Relaxed structures from a DFT study of acetic acid adsorbed on amorphous Al2O3 with 7.2 OH per nm²

They can include metastable forms and reference structures, such as a clean host or a free molecule. Learned potentials proposed many of the starting structures, and made any amorphous part.

A slab (Al36C2H18O63), relaxed in r2SCAN+rVV10 with the first 52 atoms held:
119
Lattice="10.3634 0 0 -0.0736 10.699 0 0 0 33" pbc="T T F"
H 0.559 4.656 5
H 9.607 0.713 5.199
H 5.632 10.403 5.731
O 0.467 5.129 5.829
O 9.748 10.666 5.761
H 9.216 6.821 6.071
O 5.081 10.394 6.52
H 5.85 3.325 6.611
H 1.074 0.032 6.696
O 8.667 6.339 6.703
O 9.895 2.857 6.856
O 7.309 9.059 6.923
O 7.394 1.112 7.008
O 5.21 2.731 7.013
O 2.407 3.369 7.13
Al 9.449 4.684 7.081
Al 1.776 5.05 7.104
O 2.843 6.349 7.106
Al 8.641 10.293 7.097
O 1.708 0.529 7.281
Al 1.059 2.227 7.485
Al 5.694 1.061 7.626
O 7.882 4.029 7.639
O 9.609 8.793 7.656
Al 5.698 9.097 7.78
Al 8.473 2.212 7.85
Al 8.071 7.673 7.858
O 3.776 9.044 8.201
Al 3.864 3.176 8.336
O 0.419 4.942 8.326
O 9.387 0.712 8.424
Al 3.141 7.388 8.432
O 4.031 1.361 8.509
O 6.329 7.542 8.528
Al 2.936 10.63 8.5
O 5.972 10.427 8.972
Al 6.879 4.149 9.114
O 0.801 2.328 9.245
O 5.134 4.168 9.174
Al 10.305 8.272 9.16
O 1.593 7.613 9.329
O 9.011 7.104 9.36
O 7.605 2.534 9.503
O 2.728 4.054 9.619
Al 0.226 0.58 9.739
O 4.096 6.629 9.674
Al 0.954 4.024 9.782
O 1.936 10.629 9.955
O 7.274 5.504 10.122
Al 5.875 6.843 10.183
O 9.971 9.604 10.252
Al 4.009 4.947 10.604
Al 5.899 10.111 10.644
Al 8.882 5.943 10.712
O 10.047 4.543 10.946
Al 8.023 1.81 11.08
Al 1.998 7.269 11.079
O 9.751 1.319 11.229
O 6.375 8.438 11.206
O 4.396 10.54 11.496
O 6.899 0.548 11.578
O 2.478 5.647 11.565
O 5.237 5.97 11.62
O 0.284 7.442 11.661
Al 2.562 10.391 11.682
O 4.514 3.557 11.76
Al 10.098 9.132 11.897
O 2.759 8.532 12.049
O 7.657 3.103 12.191
O 2.313 1.429 12.333
O 8.621 5.972 12.507
O 0.897 10.22 12.527
Al 0.425 1.2 12.717
Al 3.503 2.589 12.836
Al 6.025 3.349 12.759
Al 9.621 4.401 12.797
Al 7.072 8.46 12.892
Al 5.353 0.227 13.037
O 8.818 8.661 12.971
Al 2.268 5.354 13.308
Al 5.157 6.124 13.328
O 0.266 2.913 13.373
Al 9.957 7.025 13.424
O 5.088 1.91 13.502
O 0.549 5.497 13.525
H 1.223 3.268 13.654
O 2.6 3.725 13.798
O 6.618 9.973 13.784
O 6.022 4.686 13.91
O 3.509 6.553 13.872
O 6.488 7.137 13.877
Al 2.863 8.318 13.913
O 3.892 9.981 13.905
O 9.488 0.882 14.008
O 1.015 8.025 14.151
O 8.648 4.154 14.323
Al 7.579 5.609 14.425
Al 8.046 10.637 14.627
Al 9.136 2.524 14.773
O 8.945 6.81 14.942
H 3.908 10.019 14.879
H 0.933 8.16 15.103
O 7.587 1.583 15.264
H 8.661 7.668 15.318
H 6.726 1.918 15.519
O 3.004 8.567 15.693
O 8.437 9.46 15.852
H 3.296 7.821 16.215
O 7.162 5.392 16.265
O 9.857 2.783 16.369
H 0.434 2.959 16.434
H 9.112 9.71 16.485
H 9.175 3.985 16.962
C 7.883 5.529 17.276
O 8.876 4.775 17.59
H 7.69 7.58 17.685
C 7.59 6.637 18.23
H 6.549 6.567 18.544
H 8.252 6.621 19.09

A slab (Al36C2H18O63), relaxed in r2SCAN+rVV10 with the first 52 atoms held:
119
Lattice="10.3634 0 0 -0.0736 10.699 0 0 0 33" pbc="T T F"
H 0.559 4.656 5
H 9.607 0.713 5.199
H 5.632 10.403 5.731
O 0.467 5.129 5.829
O 9.748 10.666 5.761
H 9.216 6.821 6.071
O 5.081 10.394 6.52
H 5.85 3.325 6.611
H 1.074 0.032 6.696
O 8.667 6.339 6.703
O 9.895 2.857 6.856
O 7.309 9.059 6.923
O 7.394 1.112 7.008
O 5.21 2.731 7.013
O 2.407 3.369 7.13
Al 9.449 4.684 7.081
Al 1.776 5.05 7.104
O 2.843 6.349 7.106
Al 8.641 10.293 7.097
O 1.708 0.529 7.281
Al 1.059 2.227 7.485
Al 5.694 1.061 7.626
O 7.882 4.029 7.639
O 9.609 8.793 7.656
Al 5.698 9.097 7.78
Al 8.473 2.212 7.85
Al 8.071 7.673 7.858
O 3.776 9.044 8.201
Al 3.864 3.176 8.336
O 0.419 4.942 8.326
O 9.387 0.712 8.424
Al 3.141 7.388 8.432
O 4.031 1.361 8.509
O 6.329 7.542 8.528
Al 2.936 10.63 8.5
O 5.972 10.427 8.972
Al 6.879 4.149 9.114
O 0.801 2.328 9.245
O 5.134 4.168 9.174
Al 10.305 8.272 9.16
O 1.593 7.613 9.329
O 9.011 7.104 9.36
O 7.605 2.534 9.503
O 2.728 4.054 9.619
Al 0.226 0.58 9.739
O 4.096 6.629 9.674
Al 0.954 4.024 9.782
O 1.936 10.629 9.955
O 7.274 5.504 10.122
Al 5.875 6.843 10.183
O 9.971 9.604 10.252
Al 4.009 4.947 10.604
Al 5.894 10.121 10.646
Al 8.885 5.941 10.721
O 10.045 4.545 10.952
Al 8.032 1.816 11.08
Al 1.994 7.269 11.079
O 9.754 1.326 11.217
O 6.364 8.44 11.205
O 4.393 10.54 11.501
O 6.892 0.567 11.575
O 2.484 5.652 11.569
O 5.246 5.951 11.621
O 4.514 3.541 11.731
O 0.274 7.428 11.657
Al 2.556 10.397 11.686
Al 10.096 9.129 11.897
O 2.75 8.534 12.053
O 7.67 3.135 12.173
O 2.307 1.432 12.33
O 8.603 5.944 12.535
O 0.888 10.224 12.529
Al 0.405 1.202 12.72
Al 6.022 3.325 12.706
Al 3.498 2.589 12.827
Al 9.601 4.368 12.816
Al 7.067 8.467 12.886
Al 5.349 0.229 13.045
O 8.811 8.643 12.954
Al 2.261 5.351 13.309
Al 5.136 6.133 13.319
O 0.273 2.914 13.366
Al 9.966 7.023 13.427
O 5.092 1.919 13.486
O 0.541 5.486 13.523
H 1.201 3.259 13.662
O 2.647 3.743 13.802
O 6.615 9.969 13.781
O 9.423 0.904 13.945
O 5.979 4.654 13.918
O 3.502 6.56 13.875
O 6.489 7.118 13.85
Al 2.857 8.33 13.922
O 3.882 9.996 13.908
O 1.011 8.03 14.145
O 8.626 4.13 14.372
Al 7.631 5.662 14.384
Al 8.046 10.631 14.637
Al 9.155 2.5 14.866
O 8.961 6.817 14.935
H 3.893 10.049 14.881
H 0.877 8.253 15.075
O 7.601 1.537 15.337
H 5.748 3.997 15.26
H 8.698 7.654 15.374
O 3.019 8.589 15.689
H 6.832 1.836 15.826
O 8.489 9.426 15.808
O 5.852 3.67 16.237
O 7.104 5.516 16.245
H 3.16 7.829 16.252
O 10.009 2.517 16.365
H 0.358 3.143 16.492
H 9.02 9.697 16.558
C 6.648 4.519 16.826
H 7.949 3.587 18.144
C 7.037 4.193 18.219
H 6.271 3.61 18.724
H 7.281 5.101 18.763

A slab (Al36C2H18O63), relaxed in r2SCAN+rVV10 with the first 52 atoms held:
119
Lattice="10.3634 0 0 -0.0736 10.699 0 0 0 33" pbc="T T F"
H 0.559 4.656 5
H 9.607 0.713 5.199
H 5.632 10.403 5.731
O 0.467 5.129 5.829
O 9.748 10.666 5.761
H 9.216 6.821 6.071
O 5.081 10.394 6.52
H 5.85 3.325 6.611
H 1.074 0.032 6.696
O 8.667 6.339 6.703
O 9.895 2.857 6.856
O 7.309 9.059 6.923
O 7.394 1.112 7.008
O 5.21 2.731 7.013
O 2.407 3.369 7.13
Al 9.449 4.684 7.081
Al 1.776 5.05 7.104
O 2.843 6.349 7.106
Al 8.641 10.293 7.097
O 1.708 0.529 7.281
Al 1.059 2.227 7.485
Al 5.694 1.061 7.626
O 7.882 4.029 7.639
O 9.609 8.793 7.656
Al 5.698 9.097 7.78
Al 8.473 2.212 7.85
Al 8.071 7.673 7.858
O 3.776 9.044 8.201
Al 3.864 3.176 8.336
O 0.419 4.942 8.326
O 9.387 0.712 8.424
Al 3.141 7.388 8.432
O 4.031 1.361 8.509
O 6.329 7.542 8.528
Al 2.936 10.63 8.5
O 5.972 10.427 8.972
Al 6.879 4.149 9.114
O 0.801 2.328 9.245
O 5.134 4.168 9.174
Al 10.305 8.272 9.16
O 1.593 7.613 9.329
O 9.011 7.104 9.36
O 7.605 2.534 9.503
O 2.728 4.054 9.619
Al 0.226 0.58 9.739
O 4.096 6.629 9.674
Al 0.954 4.024 9.782
O 1.936 10.629 9.955
O 7.274 5.504 10.122
Al 5.875 6.843 10.183
O 9.971 9.604 10.252
Al 4.009 4.947 10.604
Al 5.895 10.122 10.646
Al 8.885 5.941 10.721
O 10.044 4.544 10.952
Al 8.033 1.816 11.08
Al 1.993 7.268 11.079
O 9.754 1.326 11.216
O 6.364 8.44 11.204
O 4.393 10.54 11.502
O 6.893 0.567 11.575
O 2.483 5.651 11.569
O 5.246 5.951 11.621
O 4.515 3.541 11.731
O 0.272 7.428 11.656
Al 2.555 10.397 11.686
Al 10.095 9.129 11.897
O 2.749 8.533 12.053
O 7.671 3.136 12.173
O 2.306 1.432 12.33
O 8.601 5.943 12.536
O 0.887 10.224 12.529
Al 0.405 1.202 12.719
Al 6.023 3.324 12.706
Al 3.498 2.59 12.827
Al 9.597 4.367 12.815
Al 7.066 8.465 12.885
Al 5.347 0.228 13.046
O 8.81 8.644 12.954
Al 2.259 5.35 13.309
Al 5.135 6.132 13.32
O 0.27 2.914 13.365
Al 9.964 7.022 13.427
O 5.091 1.918 13.486
O 0.539 5.485 13.523
H 1.197 3.26 13.662
O 2.647 3.743 13.802
O 6.612 9.967 13.779
O 9.421 0.903 13.942
O 5.978 4.652 13.918
O 3.501 6.56 13.876
O 6.487 7.118 13.85
Al 2.855 8.329 13.921
O 3.88 9.995 13.909
O 1.009 8.03 14.143
O 8.624 4.131 14.375
Al 7.63 5.662 14.386
Al 8.047 10.627 14.632
Al 9.153 2.499 14.867
O 8.96 6.817 14.936
H 3.89 10.047 14.882
H 0.871 8.263 15.07
O 7.598 1.534 15.332
H 5.748 4 15.255
H 8.697 7.656 15.372
O 3.014 8.591 15.689
H 6.839 1.824 15.842
O 8.489 9.424 15.805
O 5.833 3.687 16.241
O 7.092 5.529 16.243
H 3.147 7.833 16.255
O 10.013 2.508 16.36
H 0.352 3.144 16.494
H 9.006 9.708 16.561
C 6.61 4.55 16.834
H 7.854 3.66 18.238
C 6.941 4.266 18.252
H 6.152 3.698 18.74
H 7.159 5.191 18.777

A slab (Al36C2H18O63), relaxed in r2SCAN+rVV10 with the first 52 atoms held:
119
Lattice="10.3634 0 0 -0.0736 10.699 0 0 0 33" pbc="T T F"
H 0.559 4.656 5
H 9.607 0.713 5.199
H 5.632 10.403 5.731
O 0.467 5.129 5.829
O 9.748 10.666 5.761
H 9.216 6.821 6.071
O 5.081 10.394 6.52
H 5.85 3.325 6.611
H 1.074 0.032 6.696
O 8.667 6.339 6.703
O 9.895 2.857 6.856
O 7.309 9.059 6.923
O 7.394 1.112 7.008
O 5.21 2.731 7.013
O 2.407 3.369 7.13
Al 9.449 4.684 7.081
Al 1.776 5.05 7.104
O 2.843 6.349 7.106
Al 8.641 10.293 7.097
O 1.708 0.529 7.281
Al 1.059 2.227 7.485
Al 5.694 1.061 7.626
O 7.882 4.029 7.639
O 9.609 8.793 7.656
Al 5.698 9.097 7.78
Al 8.473 2.212 7.85
Al 8.071 7.673 7.858
O 3.776 9.044 8.201
Al 3.864 3.176 8.336
O 0.419 4.942 8.326
O 9.387 0.712 8.424
Al 3.141 7.388 8.432
O 4.031 1.361 8.509
O 6.329 7.542 8.528
Al 2.936 10.63 8.5
O 5.972 10.427 8.972
Al 6.879 4.149 9.114
O 0.801 2.328 9.245
O 5.134 4.168 9.174
Al 10.305 8.272 9.16
O 1.593 7.613 9.329
O 9.011 7.104 9.36
O 7.605 2.534 9.503
O 2.728 4.054 9.619
Al 0.226 0.58 9.739
O 4.096 6.629 9.674
Al 0.954 4.024 9.782
O 1.936 10.629 9.955
O 7.274 5.504 10.122
Al 5.875 6.843 10.183
O 9.971 9.604 10.252
Al 4.009 4.947 10.604
Al 5.948 10.13 10.647
Al 8.885 5.938 10.695
O 10.056 4.557 10.964
Al 8.056 1.806 11.073
Al 1.968 7.266 11.082
O 9.791 1.356 11.218
O 6.363 8.421 11.171
O 7.088 0.444 11.524
O 4.436 10.542 11.485
O 2.447 5.641 11.561
O 5.23 5.958 11.618
O 0.248 7.456 11.699
Al 2.573 10.384 11.727
O 4.492 3.57 11.782
Al 10.061 9.162 11.905
O 2.748 8.499 12.054
O 2.277 1.467 12.249
O 7.602 3.074 12.195
O 8.608 5.955 12.505
O 0.882 10.221 12.544
Al 0.434 1.211 12.72
Al 3.444 2.603 12.822
Al 5.986 3.311 12.782
Al 9.689 4.396 12.812
Al 7.015 8.508 12.842
O 8.767 8.697 12.995
Al 5.149 0.187 13.124
Al 2.252 5.36 13.305
Al 5.102 6.129 13.318
O 0.267 2.92 13.388
O 5.014 1.898 13.51
Al 9.949 7.069 13.477
O 0.538 5.54 13.556
H 1.225 3.255 13.714
O 2.578 3.741 13.807
O 6.466 7.14 13.787
O 6.465 9.965 13.766
O 3.504 10.159 13.759
O 9.395 0.897 13.919
O 6.027 4.704 13.915
O 3.47 6.557 13.87
Al 2.816 8.352 13.936
Al 7.614 5.645 14.064
O 0.965 8.071 14.225
O 8.63 4.162 14.322
H 3.07 0.029 14.427
Al 7.979 10.62 14.539
Al 9.1 2.502 14.748
O 8.823 6.755 14.938
H 0.775 8.459 15.087
O 2.107 0.968 15.197
O 7.544 1.549 15.239
H 8.522 7.602 15.331
O 3.173 8.557 15.659
O 8.401 9.422 15.732
H 6.809 1.815 15.79
H 4.563 1.352 16.202
H 3.174 7.749 16.174
O 9.961 2.679 16.281
C 2.478 1.203 16.358
H 10.012 3.605 16.535
H 8.638 9.694 16.618
H 3.9 10.443 16.649
C 3.843 0.816 16.826
H 0.818 2.096 16.793
O 1.723 1.792 17.23
H 3.997 1.067 17.872

A slab (Al36H14O61), relaxed in r2SCAN+rVV10 with the first 52 atoms held:
111
Lattice="10.3634 0 0 -0.0736 10.699 0 0 0 29" pbc="T T F"
H 0.559 4.656 5
H 9.607 0.713 5.199
H 5.632 10.403 5.731
O 0.467 5.129 5.829
O 9.748 10.666 5.761
H 9.216 6.821 6.071
O 5.081 10.394 6.52
H 5.85 3.325 6.611
H 1.074 0.032 6.696
O 8.667 6.339 6.703
O 9.895 2.857 6.856
O 7.309 9.059 6.923
O 7.394 1.112 7.008
O 5.21 2.731 7.013
O 2.407 3.369 7.13
Al 9.449 4.684 7.081
Al 1.776 5.05 7.104
O 2.843 6.349 7.106
Al 8.641 10.293 7.097
O 1.708 0.529 7.281
Al 1.059 2.227 7.485
Al 5.694 1.061 7.626
O 7.882 4.029 7.639
O 9.609 8.793 7.656
Al 8.473 2.212 7.85
Al 5.698 9.097 7.78
Al 8.071 7.673 7.858
O 3.776 9.044 8.201
Al 3.864 3.176 8.336
O 0.419 4.942 8.326
O 9.387 0.712 8.424
Al 3.141 7.388 8.432
O 4.031 1.361 8.509
O 6.329 7.542 8.528
Al 2.936 10.63 8.5
O 5.972 10.427 8.972
Al 6.879 4.149 9.114
O 0.801 2.328 9.245
O 5.134 4.168 9.174
Al 10.305 8.272 9.16
O 1.593 7.613 9.329
O 9.011 7.104 9.36
O 7.605 2.534 9.503
O 2.728 4.054 9.619
Al 0.226 0.58 9.739
O 4.096 6.629 9.674
Al 0.954 4.024 9.782
O 1.936 10.629 9.955
O 7.274 5.504 10.122
Al 5.875 6.843 10.183
O 9.971 9.604 10.252
Al 4.009 4.947 10.604
Al 5.886 10.123 10.642
Al 8.892 5.934 10.7
O 10.054 4.546 10.953
Al 8.014 1.818 11.088
Al 1.987 7.267 11.083
O 9.743 1.33 11.209
O 6.37 8.449 11.191
O 4.386 10.535 11.499
O 6.888 0.553 11.577
O 2.476 5.649 11.569
O 5.234 5.972 11.621
O 0.264 7.42 11.661
Al 2.551 10.397 11.689
O 4.511 3.57 11.771
Al 10.093 9.123 11.897
O 2.731 8.533 12.063
O 7.63 3.125 12.178
O 2.306 1.428 12.322
O 8.61 5.926 12.51
O 0.876 10.226 12.533
Al 0.395 1.206 12.71
Al 3.491 2.588 12.831
Al 6.01 3.334 12.783
Al 9.671 4.359 12.808
Al 7.06 8.506 12.872
Al 5.341 0.233 13.044
O 8.811 8.617 12.96
O 0.301 2.914 13.343
Al 2.265 5.354 13.312
Al 5.126 6.141 13.325
O 5.069 1.912 13.497
O 0.545 5.511 13.533
Al 9.954 7.037 13.458
H 1.248 3.25 13.658
O 2.618 3.737 13.798
O 6.487 7.145 13.806
O 6.616 9.99 13.787
O 9.393 0.921 13.918
O 6.043 4.715 13.918
O 3.489 6.568 13.88
Al 2.842 8.335 13.932
O 3.88 9.99 13.904
Al 7.639 5.626 14.094
O 0.976 8.043 14.171
O 8.653 4.134 14.341
Al 8.041 10.652 14.652
Al 9.168 2.51 14.862
O 8.852 6.738 14.941
H 3.881 10.061 14.876
H 0.824 8.378 15.064
H 8.568 7.583 15.346
O 7.606 1.559 15.361
O 2.997 8.624 15.689
O 8.488 9.417 15.788
H 7.002 1.77 16.072
O 10.114 2.46 16.291
H 3.031 7.884 16.293
H 0.324 3.185 16.534
H 8.984 9.67 16.568
